Relaxed structures from a DFT study of these cases:
- tricarbonyl(cycloheptatriene)molybdenum adsorbed on a full inhibitor layer of acetic acid (bound by AcOH → C2H3O2* + ½ H2; 7.4 per nm²) on bare W(110)
- the reaction [C2H3O2]* + Mo(cht)(CO)3 → [C2H3O2]Mo(cht)(CO)2* + CO (Mo(cht)(CO)3 = tricarbonyl(cycloheptatriene)molybdenum) at a full inhibitor layer of acetic acid (bound by AcOH → C2H3O2* + ½ H2; 7.4 per nm²) on bare W(110)
- the reaction Mo(cht)(CO)3 → Mo(cht)(CO)2* + CO* (Mo(cht)(CO)3 = tricarbonyl(cycloheptatriene)molybdenum) at a full inhibitor layer of acetic acid (bound by AcOH → C2H3O2* + ½ H2; 7.4 per nm²) on bare W(110)
- the reaction Mo(cht)(CO)3 → C10H7MoO3* + H* (by C-H scission; Mo(cht)(CO)3 = tricarbonyl(cycloheptatriene)molybdenum) at a full inhibitor layer of acetic acid (bound by AcOH → C2H3O2* + ½ H2; 7.4 per nm²) on bare W(110)
- tricarbonyl(cycloheptatriene)molybdenum adsorbed on a full inhibitor layer of acetic acid (bound by AcOH → C2H3O2* + ½ H2; 7.4 per nm²), less one molecule per cell, on bare W(110)
- the reaction Mo(cht)(CO)3 → Mo(cht)(CO)2* + CO* (Mo(cht)(CO)3 = tricarbonyl(cycloheptatriene)molybdenum) at a full inhibitor layer of acetic acid (bound by AcOH → C2H3O2* + ½ H2; 7.4 per nm²), less one molecule per cell, on bare W(110)
- the reaction [C2H3O2]* + Mo(cht)(CO)3 → [C2H3O2]Mo(cht)(CO)2* + CO (Mo(cht)(CO)3 = tricarbonyl(cycloheptatriene)molybdenum) at a full inhibitor layer of acetic acid (bound by AcOH → C2H3O2* + ½ H2; 7.4 per nm²), less one molecule per cell, on bare W(110)
- the reaction Mo(cht)(CO)3 → C10H7MoO3* + H* (by C-H scission; Mo(cht)(CO)3 = tricarbonyl(cycloheptatriene)molybdenum) at a full inhibitor layer of acetic acid (bound by AcOH → C2H3O2* + ½ H2; 7.4 per nm²), less one molecule per cell, on bare W(110)

They can include metastable forms and reference structures, such as a clean host or a free molecule. Learned potentials proposed many of the starting structures, and made any amorphous part.

A slab (C30H38MoO23W84), relaxed in r2SCAN+rVV10 with the first 42 atoms held:
176
Lattice="12.9382 0 0 -5.9863 11.47 0 0 0 32.5" pbc="T T F"
W 3.862 0.273 6
W 11.586 0.819 6
W 6.373 1.365 6
W 1.159 1.912 6
W 8.883 2.458 6
W 3.669 3.004 6
W -1.545 3.55 6
W 6.179 4.096 6
W 0.965 4.643 6
W 8.69 5.189 6
W 3.476 5.735 6
W -1.738 6.281 6
W 5.986 6.827 6
W 0.772 7.374 6
W 8.497 7.92 6
W 3.283 8.466 6
W -1.931 9.012 6
W 5.793 9.558 6
W 0.579 10.104 6
W -4.635 10.651 6
W 3.09 11.197 6
W 0 0 8.235
W 7.724 0.546 8.235
W 2.51 1.092 8.235
W 10.235 1.639 8.235
W 5.021 2.185 8.235
W -0.193 2.731 8.235
W 7.531 3.277 8.235
W 2.317 3.823 8.235
W 10.042 4.37 8.235
W 4.828 4.916 8.235
W -0.386 5.462 8.235
W 7.338 6.008 8.235
W 2.124 6.554 8.235
W -3.09 7.101 8.235
W 4.635 7.647 8.235
W -0.579 8.193 8.235
W 7.145 8.739 8.235
W 1.931 9.285 8.235
W -3.283 9.832 8.235
W 4.441 10.378 8.235
W -0.772 10.924 8.235
W 8.515 7.906 10.439
W 5.776 9.575 10.445
W 3.854 0.276 10.468
W 11.593 0.817 10.471
W 6.371 1.365 10.481
W 1.158 1.919 10.472
W 8.886 2.454 10.462
W 3.671 3.005 10.456
W -1.551 3.55 10.462
W 6.178 4.088 10.467
W 0.971 4.639 10.465
W 8.682 5.189 10.464
W 3.481 5.735 10.467
W -1.733 6.283 10.466
W 5.98 6.829 10.461
W 0.771 7.371 10.478
W 3.279 8.465 10.467
W -1.928 9.014 10.456
W 0.577 10.109 10.464
W -4.627 10.655 10.462
W 3.088 11.194 10.459
W 7.159 8.745 12.581
W -0.018 0.034 12.694
W 7.742 0.528 12.682
W 2.524 1.091 12.676
W 10.219 1.65 12.665
W 5.012 2.191 12.689
W -0.18 2.742 12.678
W 7.512 3.274 12.674
W 2.316 3.843 12.689
W 10.037 4.351 12.662
W 4.813 4.928 12.675
W -0.419 5.477 12.662
W 7.354 5.984 12.673
W 2.113 6.554 12.675
W -3.111 7.106 12.663
W 4.673 7.639 12.686
W -0.595 8.196 12.681
W 1.958 9.266 12.665
W -3.279 9.839 12.684
W 4.449 10.365 12.683
W -0.752 10.906 12.665
C 7.233 8.813 14.553
O 10.257 1.894 14.738
O 0.023 2.93 14.744
O 7.303 3.177 14.742
O 2.095 3.749 14.74
O 10.015 4.107 14.745
O 4.88 5.171 14.748
O -0.465 5.697 14.727
O 1.985 9.038 14.732
O -3.19 10.113 14.727
O 4.64 10.544 14.747
O -0.535 10.97 14.727
O 12.636 0.039 14.777
O 7.521 0.327 14.769
O 2.518 0.858 14.791
O 5.23 2.363 14.756
O 7.601 6.018 14.763
O 2.125 6.815 14.772
O -3.297 6.909 14.752
O 4.738 7.393 14.769
O -0.661 7.917 14.767
C 10.15 3.001 15.344
C 1.052 3.365 15.345
C -0.614 6.791 15.344
C 2.125 7.944 15.349
C -3.32 11.207 15.345
C 0.521 11.305 15.342
C 6.25 2.823 15.351
C 4.868 6.279 15.358
C 8.643 6.424 15.358
C 5.61 11.077 15.362
O 7.268 8.84 15.718
C 6.233 2.943 16.839
C 10.177 2.976 16.838
C 1.045 3.399 16.834
C 5.048 6.256 16.842
C -0.71 6.715 16.835
C 2.331 8.027 16.829
C -3.291 11.058 16.84
C 0.524 11.079 16.822
C 8.656 6.359 16.854
C 5.532 11.156 16.852
H 6.052 5.892 17.048
H 3.187 8.679 17.01
H 0.189 10.056 16.999
H 6.571 3.938 17.12
H -1.4 5.918 17.105
H -2.424 10.443 17.068
H -4.2 10.518 17.121
H 12.257 0.383 17.24
H 1.163 2.378 17.205
H 9.299 2.438 17.201
H 11.058 2.435 17.18
H 5.236 2.769 17.235
H 0.091 3.773 17.203
H 1.87 3.999 17.21
H 10.179 3.983 17.246
H 8.387 5.354 17.181
H 0.262 6.445 17.25
H -3.307 6.629 17.245
H 7.913 7.058 17.238
H 1.516 11.23 17.243
H 4.529 11.458 17.151
H 5.791 0.273 17.304
H 2.755 0.597 17.308
H 6.937 2.232 17.273
H 4.347 5.556 17.3
H 2.504 7.046 17.262
H 4.942 7.25 17.265
H -1.038 7.665 17.255
H 1.465 8.487 17.303
H 5.732 10.163 17.263
H -2.928 8.801 18.566
O 3.615 3.174 19.2
C 3.235 2.076 19.298
H -0.923 9.792 19.307
Mo 2.583 0.268 19.472
C 0.831 1.15 19.477
H 7.872 8.926 19.511
C -3.012 9.358 19.495
O -0.192 1.679 19.616
C -1.809 10.037 19.883
C -4.27 9.434 20.044
C -1.653 11.056 20.84
H 5.325 0.021 20.901
C -4.56 9.952 21.429
C 3.321 0.234 21.599
H 7.299 9.967 21.58
C -4.033 11.364 21.583
H 1.304 0.586 22.107
H 3.623 1.141 22.11
H -4.138 9.282 22.191

A slab (C20H30O20W84), relaxed in r2SCAN+rVV10 with the first 42 atoms held:
154
Lattice="12.9382 0 0 -5.9863 11.47 0 0 0 25" pbc="T T F"
W 3.862 0.273 6
W 11.586 0.819 6
W 6.373 1.365 6
W 1.159 1.912 6
W 8.883 2.458 6
W 3.669 3.004 6
W -1.545 3.55 6
W 6.179 4.096 6
W 0.965 4.643 6
W 8.69 5.189 6
W 3.476 5.735 6
W -1.738 6.281 6
W 5.986 6.827 6
W 0.772 7.374 6
W 8.497 7.92 6
W 3.283 8.466 6
W -1.931 9.012 6
W 5.793 9.558 6
W 0.579 10.104 6
W -4.635 10.651 6
W 3.09 11.197 6
W 0 0 8.235
W 7.724 0.546 8.235
W 2.51 1.092 8.235
W 10.235 1.639 8.235
W 5.021 2.185 8.235
W -0.193 2.731 8.235
W 7.531 3.277 8.235
W 2.317 3.823 8.235
W 10.042 4.37 8.235
W 4.828 4.916 8.235
W -0.386 5.462 8.235
W 7.338 6.008 8.235
W 2.124 6.554 8.235
W -3.09 7.101 8.235
W 4.635 7.647 8.235
W -0.579 8.193 8.235
W 7.145 8.739 8.235
W 1.931 9.285 8.235
W -3.283 9.832 8.235
W 4.441 10.378 8.235
W -0.772 10.924 8.235
W 3.857 0.273 10.47
W 11.591 0.816 10.47
W 6.375 1.365 10.485
W 1.156 1.919 10.472
W 8.888 2.456 10.467
W 3.669 3.006 10.459
W -1.553 3.548 10.468
W 6.18 4.088 10.468
W 0.967 4.639 10.468
W 8.683 5.189 10.462
W 3.477 5.734 10.468
W -1.736 6.283 10.464
W 5.974 6.811 10.451
W 0.772 7.37 10.479
W 8.495 7.923 10.458
W 3.279 8.465 10.464
W -1.929 9.014 10.453
W 5.799 9.562 10.464
W 0.578 10.109 10.466
W -4.62 10.672 10.455
W 3.094 11.193 10.458
W 7.154 8.75 12.535
W 12.929 0.001 12.68
W 7.736 0.535 12.684
W 2.528 1.081 12.68
W 10.218 1.646 12.679
W 5.013 2.2 12.685
W -0.18 2.724 12.677
W 7.513 3.294 12.677
W 2.316 3.838 12.689
W 10.035 4.359 12.671
W 4.811 4.935 12.68
W -0.414 5.469 12.665
W 7.346 6.011 12.657
W 2.116 6.551 12.673
W -3.108 7.114 12.657
W 4.678 7.653 12.661
W -0.591 8.193 12.681
W 1.957 9.268 12.665
W -3.293 9.83 12.685
W 4.45 10.368 12.684
W -0.758 10.9 12.663
O 4.883 5.227 14.75
O -0.466 5.684 14.737
O -3.293 7.005 14.737
O 1.973 9.036 14.736
O -0.553 10.967 14.729
O 7.499 0.34 14.771
O 2.519 0.82 14.761
O 10.249 1.898 14.751
O 5.229 2.385 14.765
O 0.031 2.869 14.757
O 7.295 3.227 14.751
O 2.094 3.72 14.756
O 10.003 4.116 14.76
O 7.535 6.293 14.759
O 2.144 6.813 14.769
O 4.797 7.458 14.767
O -0.659 7.906 14.765
O -3.294 10.064 14.76
O 4.627 10.506 14.754
O 6.725 11.266 14.777
C 8.579 6.707 15.344
C -0.64 6.781 15.344
C 2.107 7.939 15.348
C 0.499 11.314 15.343
C 6.241 2.865 15.353
C 10.118 3.005 15.352
C 1.064 3.299 15.353
C 4.886 6.338 15.353
C 5.656 10.912 15.361
C -3.355 11.179 15.357
C 6.221 3.01 16.843
C 10.086 2.969 16.847
C 1.052 3.3 16.85
C 5.02 6.307 16.843
C -0.833 6.708 16.827
C 8.524 6.915 16.827
C 2.239 8.007 16.838
C 0.501 11.107 16.825
C 5.619 10.93 16.859
C -3.304 11.165 16.852
H -1.63 5.994 17.035
H 0.148 10.096 17.026
H 6.634 3.981 17.112
H 6.013 5.935 17.09
H 7.679 7.563 17.064
H 3.068 8.675 17.079
H 12.3 0.202 17.25
H 2.918 0.684 17.237
H 0.998 2.268 17.204
H 9.24 2.357 17.166
H 10.996 2.493 17.216
H 5.208 2.907 17.227
H 0.164 3.823 17.207
H 1.952 3.773 17.238
H -3.497 7.373 17.181
H -1.088 7.684 17.235
H 5.912 9.945 17.235
H -2.562 10.439 17.182
H -4.277 10.85 17.239
H 4.606 11.138 17.198
H 1.496 11.253 17.241
H 5.778 0.321 17.294
H 6.863 2.252 17.294
H 9.994 3.97 17.262
H 4.293 5.613 17.267
H 8.364 5.962 17.336
H 0.076 6.333 17.301
H 2.409 7.023 17.264
H 4.894 7.298 17.271
H 1.339 8.44 17.27

A slab (C30H38MoO23W84), relaxed in r2SCAN+rVV10 with the first 42 atoms held:
176
Lattice="12.9382 0 0 -5.9863 11.47 0 0 0 32.5" pbc="T T F"
W 3.862 0.273 6
W 11.586 0.819 6
W 6.373 1.365 6
W 1.159 1.912 6
W 8.883 2.458 6
W 3.669 3.004 6
W -1.545 3.55 6
W 6.179 4.096 6
W 0.965 4.643 6
W 8.69 5.189 6
W 3.476 5.735 6
W -1.738 6.281 6
W 5.986 6.827 6
W 0.772 7.374 6
W 8.497 7.92 6
W 3.283 8.466 6
W -1.931 9.012 6
W 5.793 9.558 6
W 0.579 10.104 6
W -4.635 10.651 6
W 3.09 11.197 6
W 0 0 8.235
W 7.724 0.546 8.235
W 2.51 1.092 8.235
W 10.235 1.639 8.235
W 5.021 2.185 8.235
W -0.193 2.731 8.235
W 7.531 3.277 8.235
W 2.317 3.823 8.235
W 10.042 4.37 8.235
W 4.828 4.916 8.235
W -0.386 5.462 8.235
W 7.338 6.008 8.235
W 2.124 6.554 8.235
W -3.09 7.101 8.235
W 4.635 7.647 8.235
W -0.579 8.193 8.235
W 7.145 8.739 8.235
W 1.931 9.285 8.235
W -3.283 9.832 8.235
W 4.441 10.378 8.235
W -0.772 10.924 8.235
W 5.974 6.809 10.449
W 3.857 0.274 10.467
W 11.593 0.816 10.47
W 6.373 1.366 10.484
W 1.15 1.92 10.474
W 8.887 2.456 10.466
W 3.664 3.01 10.459
W -1.558 3.534 10.462
W 6.178 4.087 10.466
W 0.959 4.646 10.475
W 8.686 5.184 10.462
W 3.476 5.739 10.468
W -1.731 6.285 10.468
W 0.778 7.385 10.473
W 8.504 7.919 10.458
W 3.278 8.465 10.464
W -1.922 9.012 10.461
W 5.8 9.559 10.462
W 0.574 10.107 10.471
W -4.62 10.672 10.451
W 3.093 11.194 10.457
W 7.159 8.749 12.523
W -0.411 5.471 12.584
W 7.737 0.539 12.685
W 2.525 1.077 12.675
W 10.224 1.643 12.678
W 5.004 2.207 12.685
W -0.181 2.718 12.689
W 7.505 3.293 12.676
W 2.311 3.848 12.686
W 10.032 4.349 12.676
W 4.811 4.944 12.682
W 7.343 6.004 12.65
W 2.105 6.557 12.687
W -3.094 7.103 12.665
W 4.672 7.654 12.662
W -0.595 8.181 12.747
W 1.955 9.268 12.662
W -3.289 9.836 12.677
W 4.455 10.367 12.681
W -0.755 10.913 12.661
W 6.947 11.468 12.686
O 2.55 0.826 14.747
O 10.233 1.868 14.744
O 7.283 3.227 14.735
O 2.144 3.675 14.741
O 9.942 4.074 14.75
O 4.9 5.239 14.739
H -1.261 5.559 14.717
O 7.479 6.412 14.73
O -3.343 7.088 14.722
O 1.999 9.056 14.722
O -3.233 10.082 14.723
O 4.633 10.498 14.748
O -0.552 11.006 14.711
O 7.507 0.341 14.766
O 5.217 2.4 14.763
O 0.077 2.839 14.785
O 2.148 6.834 14.777
O 4.792 7.467 14.757
O -0.695 8.103 14.815
O 6.733 11.243 14.773
C 4.904 6.35 15.349
C 8.444 7.051 15.253
C 2.122 7.968 15.35
C -3.268 11.187 15.342
C 0.504 11.318 15.339
C 6.233 2.876 15.353
C 10.054 2.967 15.352
C 1.157 3.178 15.359
C 5.661 10.9 15.363
H 0.369 5.682 15.475
C -0.698 5.87 15.621
C -0.9 7.337 15.824
H 7.778 8.87 15.957
H -1.084 5.28 16.449
C 8.179 7.952 16.406
C 9.998 2.937 16.843
C 1.306 3.013 16.833
C 6.233 3.021 16.839
C 5.052 6.31 16.834
C 2.23 8.049 16.835
C 0.507 11.069 16.811
C -3.109 11.158 16.821
H -3.836 8.204 16.917
C 5.628 10.934 16.857
H 2.248 2.506 17.032
O -1.192 7.809 16.95
H 0.117 10.065 16.99
H 6.71 3.959 17.114
H 6.046 5.936 17.079
H 7.442 7.548 17.092
H 2.91 8.86 17.098
H -2.509 10.296 17.105
H 12.231 0.28 17.23
H 3.337 0.61 17.174
H 9.428 2.066 17.167
H 11.016 2.826 17.228
H 5.221 2.968 17.236
H 9.563 3.851 17.237
H 4.33 5.605 17.25
H 4.602 11.039 17.204
H 1.506 11.183 17.225
H 5.805 0.288 17.303
H 6.836 2.224 17.279
H 0.48 2.448 17.258
H 1.368 3.995 17.307
H 2.581 7.111 17.253
H 4.922 7.296 17.273
H 1.248 8.283 17.251
H 6.037 9.999 17.252
H -4.086 11.057 17.3
H 0.959 6.119 18.138
H -0.419 4.255 18.459
O 8.483 5.661 18.528
C 9.485 6.252 18.624
Mo -1.784 7.165 19.027
C 0.374 6.104 19.053
C -0.432 5.008 19.235
C -2.942 8.683 19.259
H 1.234 8.009 19.548
O -3.679 9.567 19.46
C 3.319 4.636 19.688
C 0.457 7.308 19.829
H -1.786 3.806 20.343
O 3.532 5.551 20.309
C -1.177 4.698 20.501
C -2.09 5.86 20.836
C -0.425 7.735 20.84
H 9.854 5.594 21.178
H -0.238 8.731 21.229
H -0.486 4.472 21.324
C -1.62 7.111 21.287
H -2.261 7.715 21.919

A slab (C29H38MoO22W84), relaxed in r2SCAN+rVV10 with the first 42 atoms held:
174
Lattice="12.9382 0 0 -5.9863 11.47 0 0 0 32.5" pbc="T T F"
W 3.862 0.273 6
W 11.586 0.819 6
W 6.373 1.365 6
W 1.159 1.912 6
W 8.883 2.458 6
W 3.669 3.004 6
W -1.545 3.55 6
W 6.179 4.096 6
W 0.965 4.643 6
W 8.69 5.189 6
W 3.476 5.735 6
W -1.738 6.281 6
W 5.986 6.827 6
W 0.772 7.374 6
W 8.497 7.92 6
W 3.283 8.466 6
W -1.931 9.012 6
W 5.793 9.558 6
W 0.579 10.104 6
W -4.635 10.651 6
W 3.09 11.197 6
W 0 0 8.235
W 7.724 0.546 8.235
W 2.51 1.092 8.235
W 10.235 1.639 8.235
W 5.021 2.185 8.235
W -0.193 2.731 8.235
W 7.531 3.277 8.235
W 2.317 3.823 8.235
W 10.042 4.37 8.235
W 4.828 4.916 8.235
W -0.386 5.462 8.235
W 7.338 6.008 8.235
W 2.124 6.554 8.235
W -3.09 7.101 8.235
W 4.635 7.647 8.235
W -0.579 8.193 8.235
W 7.145 8.739 8.235
W 1.931 9.285 8.235
W -3.283 9.832 8.235
W 4.441 10.378 8.235
W -0.772 10.924 8.235
W 5.974 6.809 10.449
W 3.858 0.274 10.467
W 11.593 0.815 10.47
W 6.374 1.366 10.484
W 1.152 1.919 10.474
W 8.886 2.455 10.466
W 3.665 3.01 10.46
W -1.558 3.535 10.463
W 6.177 4.088 10.466
W 0.96 4.647 10.476
W 8.685 5.185 10.462
W 3.475 5.738 10.469
W -1.731 6.285 10.469
W 0.778 7.384 10.474
W 8.503 7.919 10.457
W 3.278 8.464 10.464
W -1.922 9.011 10.461
W 5.8 9.56 10.462
W 0.574 10.107 10.47
W -4.619 10.672 10.45
W 3.093 11.194 10.457
W 7.159 8.749 12.523
W -0.41 5.473 12.588
W 7.738 0.538 12.685
W 2.526 1.075 12.675
W 10.223 1.641 12.678
W 5.005 2.207 12.685
W -0.181 2.718 12.687
W 7.505 3.293 12.676
W 2.311 3.847 12.686
W 10.032 4.348 12.675
W 4.81 4.943 12.684
W 7.342 6.004 12.651
W 2.106 6.557 12.688
W -3.095 7.103 12.665
W 4.673 7.654 12.663
W -0.595 8.182 12.748
W 1.955 9.267 12.662
W -3.288 9.835 12.676
W 4.455 10.366 12.682
W -0.754 10.912 12.661
W 6.948 11.467 12.687
O 2.552 0.823 14.749
O 10.232 1.866 14.743
O 7.286 3.225 14.734
O 2.142 3.671 14.743
O 9.942 4.072 14.749
O 4.898 5.239 14.742
H -1.278 5.559 14.712
O 7.48 6.41 14.731
O -3.343 7.089 14.722
O 2 9.057 14.722
O -3.23 10.078 14.722
O 4.634 10.498 14.748
O -0.55 11.005 14.711
O 7.509 0.34 14.765
O 5.219 2.399 14.763
O 0.074 2.837 14.784
O 2.15 6.835 14.777
O 4.792 7.466 14.757
O -0.693 8.103 14.813
O 6.733 11.244 14.774
C 8.442 7.054 15.252
C -3.263 11.183 15.342
C 0.506 11.316 15.339
C 6.236 2.872 15.353
C 10.056 2.965 15.351
C 1.154 3.173 15.358
H 0.373 5.683 15.426
C 4.903 6.35 15.352
C 2.122 7.968 15.351
C 5.661 10.9 15.364
C -0.691 5.866 15.602
C -0.893 7.33 15.818
H 7.771 8.876 15.943
H -1.052 5.267 16.436
C 8.174 7.961 16.399
C 10.002 2.935 16.842
C 1.302 2.998 16.832
C 6.241 3.012 16.839
C 5.056 6.316 16.837
C 2.227 8.048 16.837
C 0.511 11.065 16.811
C -3.096 11.151 16.82
O -1.182 7.795 16.947
H -3.842 8.22 16.909
C 5.626 10.929 16.858
H 2.234 2.467 17.02
H 0.118 10.062 16.989
H 6.703 3.958 17.116
H 6.051 5.939 17.078
H 7.438 7.56 17.087
H 2.903 8.861 17.103
H -2.495 10.287 17.098
H 12.271 0.237 17.239
H 3.353 0.6 17.172
H 9.43 2.065 17.167
H 11.02 2.82 17.225
H 5.232 2.94 17.24
H 9.57 3.85 17.238
H 5.978 9.968 17.247
H 4.605 11.087 17.2
H 1.512 11.175 17.222
H 5.815 0.286 17.306
H 6.862 2.225 17.273
H 0.467 2.444 17.254
H 1.382 3.975 17.311
H 4.334 5.619 17.267
H 2.581 7.111 17.252
H 4.935 7.305 17.269
H 1.243 8.275 17.252
H -4.071 11.048 17.305
H 0.973 6.089 18.159
H -0.432 4.24 18.449
O 8.48 5.661 18.5
C 9.484 6.25 18.601
Mo -1.784 7.154 19.02
C 0.371 6.076 19.063
C -0.45 4.99 19.227
C -2.935 8.678 19.255
O -3.672 9.562 19.463
H 1.234 7.977 19.569
C 0.45 7.28 19.841
H -1.835 3.795 20.303
C -1.216 4.676 20.48
C -2.118 5.845 20.819
C -0.44 7.709 20.844
H 9.821 5.586 21.153
H -0.252 8.703 21.236
H -0.538 4.429 21.309
C -1.641 7.089 21.28
H -2.283 7.696 21.91
